Relaxed structures from a DFT study of W substituting for Si at the coincidence interface of tetragonal WSi2(110) with Ta-terminated WC-type TaN(0001)

They can include metastable forms and reference structures, such as a clean host or a free molecule. Learned potentials proposed many of the starting structures, and made any amorphous part.

A periodic cell (Si53W28), relaxed in r2SCAN:
81
Lattice="9.6348 0 0 0 9.6348 0 4.8174 4.8174 11.7056" pbc="T T T"
W 9.631 0.003 0.003
Si 1.632 1.623 1.268
Si 4.816 1.613 1.286
Si 7.995 1.639 1.26
Si 1.612 4.818 1.286
Si 4.814 4.82 1.288
Si 8.021 4.818 1.286
Si 1.617 8.017 1.275
Si 4.816 8.022 1.286
Si 8.01 8.002 1.268
Si 3.217 3.218 2.611
Si 6.412 3.223 2.612
Si 9.637 3.202 2.598
Si 3.214 6.42 2.611
Si 6.416 6.417 2.611
Si 9.637 6.429 2.598
Si 3.205 9.632 2.598
Si 6.432 9.632 2.598
W 9.598 9.669 2.627
W 1.628 1.622 3.922
W 4.82 1.61 3.903
W 8.001 1.633 3.93
W 1.609 4.815 3.904
W 4.814 4.82 3.904
W 8.024 4.815 3.903
W 1.618 8.016 3.916
W 4.819 8.025 3.904
W 8.012 8.006 3.922
Si 3.231 3.233 5.203
Si 6.397 3.238 5.206
Si 9.634 3.233 5.211
Si 3.227 6.407 5.2
Si 6.401 6.403 5.203
Si 9.634 6.405 5.206
Si 3.229 9.635 5.206
Si 6.401 9.635 5.211
Si 9.636 9.633 5.23
Si 4.814 4.82 6.524
Si 8.03 4.818 6.523
Si 11.238 4.818 6.522
Si 4.816 8.03 6.522
Si 8.022 8.024 6.527
Si 11.244 8.025 6.525
Si 4.816 11.239 6.523
Si 8.022 11.247 6.53
Si 11.245 11.247 6.527
W 6.421 3.213 7.808
W 9.635 3.213 7.807
W 12.845 3.212 7.807
W 6.422 6.424 7.807
W 9.635 6.425 7.806
W 12.844 6.425 7.806
W 6.422 9.634 7.807
W 9.633 9.636 7.797
W 12.844 9.635 7.806
Si 4.815 4.819 9.087
Si 8.029 4.818 9.093
Si 11.238 4.819 9.093
Si 4.816 8.03 9.093
Si 8.029 8.031 9.095
Si 11.238 8.031 9.095
Si 4.816 11.24 9.093
Si 8.028 11.241 9.096
Si 11.238 11.24 9.095
Si 6.43 6.432 10.408
Si 9.633 6.423 10.41
Si 12.837 6.432 10.406
Si 6.422 9.635 10.411
Si 9.632 9.637 10.409
Si 12.846 9.635 10.41
Si 6.43 12.839 10.41
Si 9.633 12.847 10.411
Si 12.837 12.839 10.408
W 8.045 4.817 11.696
W 11.225 4.818 11.696
W 4.816 8.044 11.696
W 8.032 8.034 11.701
W 11.234 8.035 11.701
W 4.817 11.224 11.696
W 8.031 11.238 11.702
W 11.235 11.237 11.701

A periodic cell (N27Si47Ta36W25), relaxed in r2SCAN with the first 30 atoms held:
135
Lattice="9.0291 0 0 4.4596 7.8509 0 -0.1231 0.2119 24.719" pbc="T T T"
Si 3.441 1.453 0.026
Si 12.507 6.702 0.018
N 5.983 5.327 20.612
N 1.55 2.692 20.703
N 4.555 2.67 20.68
N 7.56 2.696 20.681
N 3.017 5.288 20.718
N 9.033 5.284 20.68
N 4.517 7.924 20.723
N 7.547 7.917 20.694
N 10.522 7.92 20.73
Ta 7.423 4.5 22.035
Ta 6.108 1.781 22.132
Ta 4.52 4.399 22.071
Ta 9.045 6.99 22.148
Ta 6.052 7.072 22.096
Ta 3.102 1.817 22.225
Ta 9.1 1.89 22.154
Ta 10.508 4.349 22.18
Ta 12.052 7.009 22.234
Si 5.632 5.585 24.294
Si 10.167 2.918 24.442
Si 5.564 3.06 24.399
Si 10.132 5.704 24.447
Si 7.736 6.951 24.427
W 5.571 0.404 24.542
Si 7.836 1.638 24.463
W 3.317 4.338 24.533
W 1.064 0.369 24.561
W 7.966 4.25 24.55
Si 6.86 3.439 2.021
Si 4.588 4.744 2.043
Si 9.098 4.739 2.05
Si 2.324 0.803 2.119
Si 6.853 0.823 2.058
W 4.607 2.142 2.074
W 9.115 2.116 2.077
Si 2.329 3.442 2.056
W 6.834 6.045 2.057
W 11.328 6.051 2.086
Si 4.578 7.364 2.121
Si 9.069 7.359 2.058
W 1.223 0.152 4.347
W 5.736 0.159 4.332
Si 3.484 1.475 4.342
Si 7.995 1.476 4.329
Si 5.719 2.775 4.345
Si 10.22 2.769 4.332
W 3.455 4.085 4.326
W 7.968 4.084 4.328
Si 5.713 5.391 4.322
Si 7.94 6.689 4.32
Si 12.451 6.694 4.349
Si 10.22 5.394 4.354
Si 2.332 0.803 6.614
Si 6.86 0.803 6.594
W 4.593 2.115 6.594
W 9.109 2.115 6.598
Si 2.33 3.423 6.586
Si 6.855 3.422 6.61
Si 4.562 4.723 6.592
Si 9.078 4.716 6.608
W 6.824 6.037 6.581
W 11.338 6.037 6.607
Si 4.563 7.356 6.628
Si 9.085 7.356 6.593
W 5.738 0.155 8.848
Si 5.711 5.394 8.819
Si 7.929 6.669 8.816
W 1.222 0.151 8.85
Si 3.46 1.448 8.883
Si 7.993 1.445 8.92
Si 5.719 2.749 8.883
Si 10.235 2.764 8.899
W 3.445 4.046 8.851
W 7.959 4.072 8.863
Si 10.217 5.375 8.87
Si 12.473 6.7 8.935
Si 4.59 4.776 10.904
Si 9.032 7.314 10.908
W 4.587 2.049 11.132
W 9.118 2.232 11.112
W 6.823 5.985 11.087
W 11.338 5.993 11.115
Si 2.422 3.396 11.237
Si 6.788 3.416 11.213
Si 9.047 4.799 11.246
Si 2.355 0.697 11.294
Si 6.85 0.738 11.274
W 4.539 7.397 11.506
Ta 4.524 4.492 13.432
Ta 9.075 7.094 13.45
Ta 7.638 4.412 13.521
Ta 10.478 4.423 13.509
Ta 3.03 1.874 13.566
Ta 6.054 1.891 13.57
Ta 6.112 7.078 13.626
Ta 9.074 1.688 13.653
Ta 11.976 7.095 13.658
N 1.531 2.698 15.025
N 4.55 2.694 14.969
N 7.568 2.697 15.02
N 3.027 5.31 14.972
N 6.036 5.312 14.972
N 9.059 5.322 14.981
N 7.545 7.971 15.022
N 10.51 7.959 15.028
N 4.509 7.887 15.081
Ta 3.05 1.831 16.422
Ta 6.06 1.832 16.421
Ta 4.537 4.44 16.376
Ta 7.545 4.441 16.393
Ta 10.559 4.439 16.404
Ta 6.03 7.055 16.435
Ta 9.034 7.066 16.402
Ta 9.068 1.818 16.451
Ta 12.036 7.053 16.455
N 4.545 2.694 17.842
N 7.557 2.694 17.85
N 3.022 5.307 17.849
N 6.028 5.304 17.823
N 9.047 5.314 17.833
N 1.545 2.694 17.866
N 4.505 7.923 17.876
N 7.532 7.933 17.852
N 10.526 7.924 17.86
Ta 4.526 4.436 19.246
Ta 7.537 4.436 19.244
Ta 3.056 1.815 19.295
Ta 6.063 1.817 19.278
Ta 9.068 1.815 19.298
Ta 10.552 4.436 19.287
Ta 9.033 7.045 19.279
Ta 6.017 7.057 19.267
Ta 12.039 7.05 19.312

A periodic cell (N27Si47Ta36W25), relaxed in r2SCAN with the first 30 atoms held:
135
Lattice="9.0291 0 0 4.4596 7.8509 0 -0.1231 0.2119 24.719" pbc="T T T"
Si 3.441 1.453 0.026
Si 12.507 6.702 0.018
N 5.983 5.327 20.612
N 1.55 2.692 20.703
N 4.555 2.67 20.68
N 7.56 2.696 20.681
N 3.017 5.288 20.718
N 9.033 5.284 20.68
N 4.517 7.924 20.723
N 7.547 7.917 20.694
N 10.522 7.92 20.73
Ta 7.423 4.5 22.035
Ta 6.108 1.781 22.132
Ta 4.52 4.399 22.071
Ta 9.045 6.99 22.148
Ta 6.052 7.072 22.096
Ta 3.102 1.817 22.225
Ta 9.1 1.89 22.154
Ta 10.508 4.349 22.18
Ta 12.052 7.009 22.234
Si 5.632 5.585 24.294
Si 10.167 2.918 24.442
Si 5.564 3.06 24.399
Si 10.132 5.704 24.447
Si 7.736 6.951 24.427
W 5.571 0.404 24.542
Si 7.836 1.638 24.463
W 3.317 4.338 24.533
W 1.064 0.369 24.561
W 7.966 4.25 24.55
Si 6.85 3.446 2.021
Si 9.087 4.746 2.05
Si 4.578 4.75 2.044
Si 2.314 0.81 2.119
Si 6.843 0.83 2.058
W 4.597 2.148 2.075
W 9.104 2.122 2.077
Si 2.319 3.448 2.055
W 6.823 6.051 2.058
W 11.319 6.057 2.084
Si 4.568 7.371 2.121
Si 9.059 7.366 2.058
W 1.206 0.167 4.347
W 5.716 0.171 4.331
Si 3.465 1.487 4.342
Si 7.975 1.489 4.328
Si 5.7 2.786 4.35
Si 10.202 2.783 4.33
W 3.435 4.097 4.327
W 7.949 4.096 4.329
Si 5.695 5.403 4.324
Si 10.199 5.406 4.35
Si 7.921 6.702 4.32
Si 12.431 6.706 4.349
Si 2.309 0.821 6.627
Si 6.831 0.822 6.591
W 4.569 2.13 6.601
W 9.079 2.135 6.598
Si 2.304 3.442 6.587
Si 6.832 3.442 6.608
Si 4.535 4.741 6.591
Si 9.054 4.739 6.61
W 6.797 6.055 6.582
W 11.311 6.059 6.602
Si 4.537 7.376 6.611
Si 9.057 7.373 6.596
W 1.183 0.171 8.834
W 3.407 4.09 8.841
Si 5.677 5.413 8.819
Si 7.882 6.703 8.83
W 5.719 0.161 8.86
Si 3.414 1.467 8.924
Si 7.951 1.478 8.904
Si 5.684 2.771 8.868
Si 10.2 2.78 8.893
W 7.921 4.102 8.866
Si 10.183 5.393 8.886
Si 12.436 6.717 8.894
Si 4.544 4.785 10.911
Si 8.964 7.351 10.909
W 4.56 2.091 11.11
W 9.015 2.246 11.099
W 6.763 6.004 11.106
W 11.335 6.016 11.135
Si 6.832 0.738 11.245
Si 2.387 3.402 11.234
Si 6.725 3.463 11.226
Si 9.021 4.828 11.233
W 2.234 0.806 11.459
Si 4.493 7.42 11.455
Ta 4.559 4.471 13.44
Ta 6.131 1.871 13.533
Ta 7.647 4.413 13.519
Ta 10.479 4.45 13.51
Ta 9.047 7.12 13.458
Ta 9.128 1.677 13.631
Ta 3.113 1.873 13.642
Ta 6.041 7.045 13.637
Ta 11.997 7.064 13.624
N 1.551 2.688 15.014
N 4.611 2.708 14.992
N 7.601 2.686 15.009
N 3.03 5.31 14.97
N 6.065 5.297 14.983
N 9.065 5.328 14.983
N 7.538 7.942 15.031
N 10.532 7.943 15.009
N 4.535 7.871 15.073
Ta 3.068 1.823 16.442
Ta 6.083 1.821 16.414
Ta 9.085 1.813 16.443
Ta 4.556 4.433 16.382
Ta 7.567 4.431 16.392
Ta 10.571 4.433 16.403
Ta 6.042 7.04 16.44
Ta 12.052 7.043 16.442
Ta 9.044 7.059 16.402
N 4.563 2.689 17.844
N 7.57 2.686 17.845
N 3.03 5.304 17.847
N 6.041 5.297 17.826
N 9.059 5.31 17.833
N 1.552 2.69 17.865
N 4.513 7.921 17.871
N 7.541 7.926 17.858
N 10.539 7.92 17.856
Ta 4.532 4.433 19.248
Ta 7.543 4.433 19.244
Ta 3.061 1.813 19.298
Ta 6.069 1.813 19.277
Ta 9.073 1.812 19.297
Ta 10.557 4.434 19.287
Ta 9.039 7.043 19.279
Ta 12.044 7.048 19.309
Ta 6.022 7.054 19.269

A periodic cell (N27Si47Ta36W25), relaxed in r2SCAN with the first 30 atoms held:
135
Lattice="9.0291 0 0 4.4596 7.8509 0 -0.1231 0.2119 24.719" pbc="T T T"
Si 3.441 1.453 0.026
Si 12.507 6.702 0.018
N 5.983 5.327 20.612
N 1.55 2.692 20.703
N 4.555 2.67 20.68
N 7.56 2.696 20.681
N 3.017 5.288 20.718
N 9.033 5.284 20.68
N 4.517 7.924 20.723
N 7.547 7.917 20.694
N 10.522 7.92 20.73
Ta 7.423 4.5 22.035
Ta 6.108 1.781 22.132
Ta 4.52 4.399 22.071
Ta 9.045 6.99 22.148
Ta 6.052 7.072 22.096
Ta 3.102 1.817 22.225
Ta 9.1 1.89 22.154
Ta 10.508 4.349 22.18
Ta 12.052 7.009 22.234
Si 5.632 5.585 24.294
Si 10.167 2.918 24.442
Si 5.564 3.06 24.399
Si 10.132 5.704 24.447
Si 7.736 6.951 24.427
W 5.571 0.404 24.542
Si 7.836 1.638 24.463
W 3.317 4.338 24.533
W 1.064 0.369 24.561
W 7.966 4.25 24.55
Si 6.864 3.442 2.021
Si 4.593 4.748 2.042
Si 9.102 4.742 2.048
Si 2.329 0.807 2.12
Si 6.858 0.827 2.058
W 4.612 2.145 2.071
W 9.12 2.12 2.075
Si 2.334 3.445 2.057
W 6.838 6.048 2.055
W 11.333 6.055 2.084
Si 4.583 7.368 2.12
Si 9.073 7.363 2.059
W 1.232 0.161 4.346
W 5.745 0.167 4.328
Si 3.493 1.482 4.343
Si 8.002 1.483 4.327
Si 5.728 2.781 4.344
Si 10.228 2.777 4.333
W 3.463 4.092 4.321
W 7.977 4.09 4.327
Si 5.722 5.398 4.322
Si 7.949 6.696 4.317
Si 12.46 6.701 4.348
Si 10.229 5.401 4.351
Si 2.346 0.811 6.619
Si 6.876 0.818 6.595
W 4.605 2.127 6.592
W 9.124 2.125 6.599
Si 2.345 3.436 6.587
Si 6.869 3.434 6.61
Si 4.577 4.734 6.587
Si 9.093 4.733 6.605
W 6.831 6.049 6.576
W 11.355 6.046 6.598
Si 4.575 7.369 6.619
Si 9.096 7.363 6.59
W 5.755 0.157 8.812
W 3.456 4.074 8.85
Si 5.724 5.409 8.816
Si 7.947 6.692 8.815
W 1.248 0.164 8.87
Si 3.478 1.466 8.88
Si 5.741 2.76 8.879
Si 10.25 2.776 8.874
W 7.978 4.105 8.852
Si 10.235 5.385 8.88
Si 12.473 6.729 8.904
Si 7.987 1.468 8.961
Si 4.613 4.768 10.918
Si 9.107 7.355 10.903
W 4.604 2.079 11.119
W 9.133 2.252 11.098
W 6.807 6.021 11.097
W 11.368 6.005 11.127
Si 2.362 0.71 11.24
Si 2.453 3.437 11.238
Si 6.802 3.417 11.207
Si 9.051 4.828 11.235
Si 4.591 7.381 11.412
W 6.933 0.787 11.48
Ta 4.493 4.468 13.441
Ta 2.983 1.867 13.528
Ta 7.631 4.439 13.531
Ta 10.471 4.428 13.497
Ta 9.079 7.12 13.463
Ta 9.052 1.679 13.642
Ta 6.015 1.888 13.644
Ta 6.087 7.068 13.596
Ta 12.034 7.055 13.659
N 1.512 2.693 15.018
N 4.497 2.705 14.994
N 7.565 2.689 15.018
N 3.004 5.293 14.989
N 6.036 5.312 14.967
N 9.059 5.33 14.985
N 10.528 7.941 15.035
N 7.537 7.95 15.003
N 4.5 7.878 15.078
Ta 3.033 1.823 16.416
Ta 6.05 1.825 16.441
Ta 9.06 1.814 16.446
Ta 4.524 4.435 16.383
Ta 7.54 4.438 16.393
Ta 10.544 4.431 16.405
Ta 6.022 7.045 16.425
Ta 9.03 7.06 16.402
Ta 12.033 7.041 16.457
N 4.532 2.689 17.845
N 6.024 5.303 17.824
N 9.042 5.311 17.835
N 7.524 7.928 17.849
N 1.537 2.689 17.862
N 7.555 2.691 17.852
N 3.015 5.301 17.851
N 4.502 7.921 17.873
N 10.523 7.918 17.866
Ta 4.523 4.433 19.248
Ta 7.534 4.435 19.245
Ta 3.052 1.813 19.294
Ta 6.06 1.814 19.282
Ta 9.065 1.813 19.298
Ta 10.549 4.433 19.288
Ta 9.03 7.044 19.279
Ta 12.037 7.048 19.313
Ta 6.014 7.055 19.265

A periodic cell (N27Si47Ta36W25), relaxed in r2SCAN with the first 30 atoms held:
135
Lattice="9.0291 0 0 4.4596 7.8509 0 -0.1231 0.2119 24.719" pbc="T T T"
Si 3.441 1.453 0.026
Si 12.507 6.702 0.018
N 5.983 5.327 20.612
N 1.55 2.692 20.703
N 4.555 2.67 20.68
N 7.56 2.696 20.681
N 3.017 5.288 20.718
N 9.033 5.284 20.68
N 4.517 7.924 20.723
N 7.547 7.917 20.694
N 10.522 7.92 20.73
Ta 7.423 4.5 22.035
Ta 6.108 1.781 22.132
Ta 4.52 4.399 22.071
Ta 9.045 6.99 22.148
Ta 6.052 7.072 22.096
Ta 3.102 1.817 22.225
Ta 9.1 1.89 22.154
Ta 10.508 4.349 22.18
Ta 12.052 7.009 22.234
Si 5.632 5.585 24.294
Si 10.167 2.918 24.442
Si 5.564 3.06 24.399
Si 10.132 5.704 24.447
Si 7.736 6.951 24.427
W 5.571 0.404 24.542
Si 7.836 1.638 24.463
W 3.317 4.338 24.533
W 1.064 0.369 24.561
W 7.966 4.25 24.55
Si 6.881 3.418 2.022
Si 4.61 4.725 2.041
Si 9.12 4.718 2.047
Si 2.347 0.782 2.122
Si 6.874 0.803 2.058
W 4.628 2.121 2.073
W 9.137 2.096 2.077
Si 2.352 3.422 2.058
W 6.856 6.025 2.057
W 11.351 6.03 2.087
Si 4.601 7.343 2.121
Si 9.091 7.34 2.058
W 1.266 0.114 4.348
W 5.776 0.122 4.332
Si 3.527 1.437 4.347
Si 8.035 1.438 4.329
Si 5.761 2.736 4.344
Si 10.26 2.731 4.331
W 3.498 4.046 4.325
W 8.008 4.045 4.328
Si 5.755 5.352 4.323
Si 7.982 6.651 4.321
Si 12.492 6.655 4.349
Si 10.26 5.354 4.351
Si 2.391 0.746 6.617
Si 6.919 0.75 6.594
W 4.655 2.057 6.603
W 9.171 2.055 6.597
Si 2.392 3.369 6.583
Si 6.915 3.367 6.619
Si 4.624 4.667 6.592
Si 9.141 4.661 6.608
W 6.88 5.986 6.581
W 11.4 5.981 6.598
Si 4.621 7.302 6.62
Si 9.149 7.297 6.6
W 3.514 4.001 8.843
W 8.047 4.002 8.84
Si 5.794 5.305 8.819
Si 8.001 6.598 8.815
W 10.286 7.91 8.849
Si 3.551 1.376 8.872
Si 8.055 1.401 8.93
Si 5.809 2.685 8.929
Si 10.327 2.695 8.878
Si 10.292 5.295 8.883
Si 12.534 6.621 8.897
W 5.759 7.914 8.879
Si 4.73 4.593 10.906
Si 9.13 7.206 10.903
W 4.672 1.978 11.114
W 9.358 2.024 11.076
W 6.872 5.922 11.1
W 11.414 5.921 11.143
Si 2.491 0.587 11.227
Si 2.508 3.354 11.243
Si 9.11 4.702 11.285
Si 4.63 7.23 11.269
Si 6.944 0.641 11.376
W 7.014 3.183 11.457
Ta 4.497 4.469 13.436
Ta 9.045 7.15 13.45
Ta 2.93 1.858 13.51
Ta 10.482 4.44 13.536
Ta 5.996 7.195 13.54
Ta 5.991 1.832 13.649
Ta 8.883 1.855 13.633
Ta 7.558 4.559 13.618
Ta 12.016 7.051 13.611
N 3.032 0.134 14.985
N 1.473 2.721 15.007
N 4.495 2.739 14.974
N 2.977 5.341 14.979
N 9.049 5.344 15.021
N 5.995 5.359 14.971
N 4.476 7.946 15.044
N 10.496 7.946 15.031
N 7.482 2.748 15.063
Ta 6.023 1.846 16.444
Ta 9.031 1.845 16.444
Ta 3.015 1.851 16.403
Ta 4.501 4.466 16.378
Ta 7.516 4.473 16.426
Ta 10.529 4.459 16.412
Ta 5.993 7.081 16.406
Ta 9.008 7.083 16.401
Ta 12.016 7.074 16.44
N 4.516 2.71 17.842
N 3.002 5.327 17.849
N 6.001 5.33 17.825
N 9.029 5.333 17.844
N 7.506 7.947 17.84
N 1.523 2.706 17.861
N 7.535 2.707 17.861
N 4.486 7.94 17.864
N 10.508 7.934 17.862
Ta 4.514 4.446 19.247
Ta 3.043 1.822 19.289
Ta 6.051 1.824 19.283
Ta 9.057 1.822 19.296
Ta 7.524 4.446 19.252
Ta 10.542 4.443 19.289
Ta 6.005 7.066 19.26
Ta 9.022 7.054 19.279
Ta 12.029 7.059 19.308

A periodic cell (N27Si47Ta36W25), relaxed in r2SCAN with the first 30 atoms held:
135
Lattice="9.0291 0 0 4.4596 7.8509 0 -0.1231 0.2119 24.719" pbc="T T T"
Si 3.441 1.453 0.026
Si 12.507 6.702 0.018
N 5.983 5.327 20.612
N 1.55 2.692 20.703
N 4.555 2.67 20.68
N 7.56 2.696 20.681
N 3.017 5.288 20.718
N 9.033 5.284 20.68
N 4.517 7.924 20.723
N 7.547 7.917 20.694
N 10.522 7.92 20.73
Ta 7.423 4.5 22.035
Ta 6.108 1.781 22.132
Ta 4.52 4.399 22.071
Ta 9.045 6.99 22.148
Ta 6.052 7.072 22.096
Ta 3.102 1.817 22.225
Ta 9.1 1.89 22.154
Ta 10.508 4.349 22.18
Ta 12.052 7.009 22.234
Si 5.632 5.585 24.294
Si 10.167 2.918 24.442
Si 5.564 3.06 24.399
Si 10.132 5.704 24.447
Si 7.736 6.951 24.427
W 5.571 0.404 24.542
Si 7.836 1.638 24.463
W 3.317 4.338 24.533
W 1.064 0.369 24.561
W 7.966 4.25 24.55
Si 6.837 3.428 2.018
Si 4.565 4.733 2.045
Si 2.301 0.792 2.117
Si 6.83 0.812 2.059
W 4.585 2.131 2.074
W 9.09 2.103 2.073
Si 2.307 3.43 2.052
Si 9.074 4.728 2.051
W 6.81 6.033 2.052
W 11.307 6.04 2.08
Si 9.045 7.348 2.054
Si 4.555 7.353 2.122
W 1.18 0.133 4.344
W 5.69 0.137 4.323
Si 3.44 1.453 4.34
Si 7.95 1.455 4.327
Si 5.674 2.751 4.347
Si 10.178 2.75 4.325
W 3.411 4.063 4.322
W 7.924 4.061 4.325
Si 5.669 5.369 4.319
Si 10.175 5.372 4.346
Si 7.896 6.667 4.319
Si 12.407 6.671 4.349
Si 2.27 0.772 6.621
Si 6.79 0.769 6.583
W 4.53 2.075 6.594
W 9.044 2.079 6.594
Si 2.263 3.39 6.584
Si 6.788 3.395 6.604
Si 4.502 4.692 6.594
Si 9.016 4.689 6.609
W 6.758 6.013 6.574
W 11.272 6.01 6.595
Si 4.501 7.322 6.618
Si 9.017 7.321 6.588
Si 7.889 1.407 8.834
W 3.371 4.026 8.805
W 7.856 4.047 8.842
Si 5.626 5.346 8.823
Si 7.84 6.638 8.816
W 1.13 0.092 8.87
W 5.664 0.102 8.855
Si 3.363 1.426 8.899
Si 5.634 2.709 8.889
Si 10.163 2.742 8.92
Si 10.136 5.317 8.883
Si 12.381 6.647 8.898
Si 4.449 4.643 10.912
Si 8.944 7.261 10.916
W 8.911 2.114 11
W 4.511 2.015 11.13
W 11.277 5.939 11.138
W 6.731 5.965 11.116
Si 6.732 0.654 11.23
Si 6.689 3.41 11.23
Si 9.006 4.716 11.246
Si 4.504 7.288 11.298
Si 2.235 0.684 11.364
W 2.15 3.241 11.463
Ta 4.592 4.485 13.448
Ta 6.19 1.883 13.517
Ta 9.107 7.144 13.459
Ta 3.14 1.85 13.637
Ta 9.265 1.811 13.6
Ta 7.644 4.46 13.555
Ta 10.561 4.548 13.637
Ta 6.08 7.071 13.598
Ta 12.08 7.15 13.566
N 4.624 2.738 14.976
N 7.641 2.724 15
N 6.099 5.344 14.983
N 3.079 5.364 14.985
N 9.071 5.354 15.03
N 4.568 7.941 15.046
N 7.58 7.951 15.023
N 10.581 7.977 14.993
N 1.62 2.748 15.057
Ta 3.095 1.846 16.443
Ta 9.117 1.845 16.435
Ta 6.107 1.851 16.403
Ta 4.582 4.466 16.381
Ta 7.586 4.462 16.404
Ta 10.596 4.471 16.445
Ta 6.063 7.075 16.427
Ta 9.072 7.085 16.408
Ta 12.084 7.08 16.428
N 4.581 2.709 17.842
N 7.588 2.704 17.845
N 6.056 5.324 17.827
N 9.072 5.332 17.848
N 1.572 2.706 17.875
N 3.055 5.333 17.854
N 4.532 7.942 17.865
N 7.557 7.943 17.857
N 10.559 7.94 17.851
Ta 4.541 4.445 19.248
Ta 7.551 4.444 19.248
Ta 3.07 1.822 19.299
Ta 6.079 1.824 19.273
Ta 9.082 1.822 19.295
Ta 10.567 4.445 19.296
Ta 6.031 7.065 19.266
Ta 9.049 7.055 19.281
Ta 12.054 7.061 19.305

A periodic cell (N27Si47Ta36W25), relaxed in r2SCAN with the first 30 atoms held:
135
Lattice="9.0291 0 0 4.4596 7.8509 0 -0.1231 0.2119 24.719" pbc="T T T"
Si 3.441 1.453 0.026
Si 12.507 6.702 0.018
N 5.983 5.327 20.612
N 1.55 2.692 20.703
N 4.555 2.67 20.68
N 7.56 2.696 20.681
N 3.017 5.288 20.718
N 9.033 5.284 20.68
N 4.517 7.924 20.723
N 7.547 7.917 20.694
N 10.522 7.92 20.73
Ta 7.423 4.5 22.035
Ta 6.108 1.781 22.132
Ta 4.52 4.399 22.071
Ta 9.045 6.99 22.148
Ta 6.052 7.072 22.096
Ta 3.102 1.817 22.225
Ta 9.1 1.89 22.154
Ta 10.508 4.349 22.18
Ta 12.052 7.009 22.234
Si 5.632 5.585 24.294
Si 10.167 2.918 24.442
Si 5.564 3.06 24.399
Si 10.132 5.704 24.447
Si 7.736 6.951 24.427
W 5.571 0.404 24.542
Si 7.836 1.638 24.463
W 3.317 4.338 24.533
W 1.064 0.369 24.561
W 7.966 4.25 24.55
Si 6.884 3.392 2.02
Si 4.613 4.699 2.041
Si 9.124 4.691 2.048
Si 2.349 0.754 2.119
Si 6.876 0.777 2.059
W 4.63 2.096 2.074
W 9.138 2.069 2.077
Si 2.354 3.396 2.057
W 6.858 5.999 2.057
W 11.354 6.004 2.087
Si 4.604 7.315 2.122
Si 9.093 7.314 2.055
W 1.271 0.064 4.348
W 5.78 0.071 4.33
Si 3.531 1.386 4.343
Si 8.04 1.387 4.328
Si 5.765 2.686 4.344
Si 10.266 2.682 4.329
W 3.501 3.996 4.326
W 8.015 3.995 4.327
Si 5.76 5.303 4.322
Si 10.263 5.304 4.349
Si 7.987 6.6 4.319
Si 12.496 6.604 4.352
Si 2.404 0.674 6.616
Si 6.926 0.675 6.59
W 4.664 1.984 6.599
W 9.179 1.979 6.596
Si 2.397 3.296 6.584
Si 6.924 3.294 6.602
Si 4.63 4.593 6.59
Si 9.148 4.591 6.619
W 6.89 5.912 6.58
W 11.403 5.911 6.603
Si 4.633 7.229 6.615
Si 9.153 7.226 6.598
W 3.535 3.893 8.84
W 8.05 3.9 8.826
Si 5.803 5.214 8.812
Si 8.016 6.494 8.827
Si 3.557 1.289 8.89
Si 8.075 1.285 8.9
Si 5.818 2.592 8.89
Si 10.318 2.604 8.891
Si 10.285 5.197 8.922
Si 12.54 6.523 8.872
W 5.777 7.808 8.87
W 10.292 7.843 8.861
Si 4.723 4.498 10.902
Si 9.14 7.064 10.905
W 9.311 1.806 11.079
W 4.698 1.925 11.14
W 6.88 5.818 11.105
W 11.428 5.832 11.117
Si 2.518 0.502 11.224
Si 4.656 7.045 11.231
Si 6.93 0.607 11.266
Si 2.487 3.284 11.264
Si 6.984 3.134 11.448
W 9.155 4.432 11.442
Ta 4.512 4.532 13.438
Ta 2.961 1.852 13.512
Ta 9.051 7.12 13.455
Ta 12.044 7.182 13.549
Ta 5.992 7.251 13.52
Ta 5.987 1.879 13.618
Ta 8.917 2.012 13.632
Ta 10.563 4.537 13.631
Ta 7.486 4.558 13.642
N 6.042 0.139 15.012
N 0.02 0.176 15.016
N 3.039 0.156 14.984
N 1.493 2.775 15.016
N 4.503 2.763 14.97
N 3.015 5.42 14.99
N 5.99 5.417 14.987
N 9.024 5.379 15.03
N 7.474 2.814 15.063
Ta 3.019 1.885 16.404
Ta 6.022 1.885 16.434
Ta 9.037 1.887 16.442
Ta 4.505 4.51 16.381
Ta 7.508 4.514 16.437
Ta 10.534 4.502 16.439
Ta 5.993 7.128 16.4
Ta 9.007 7.115 16.401
Ta 12.019 7.124 16.426
N 4.519 2.734 17.84
N 6 5.361 17.827
N 7.507 7.973 17.839
N 1.525 2.729 17.864
N 7.537 2.729 17.858
N 3.008 5.361 17.851
N 9.029 5.36 17.853
N 4.487 7.969 17.857
N 10.511 7.961 17.856
Ta 4.514 4.461 19.248
Ta 3.045 1.835 19.29
Ta 6.052 1.837 19.28
Ta 9.058 1.836 19.296
Ta 7.524 4.46 19.255
Ta 10.543 4.458 19.294
Ta 6.005 7.081 19.26
Ta 9.024 7.068 19.279
Ta 12.03 7.075 19.305
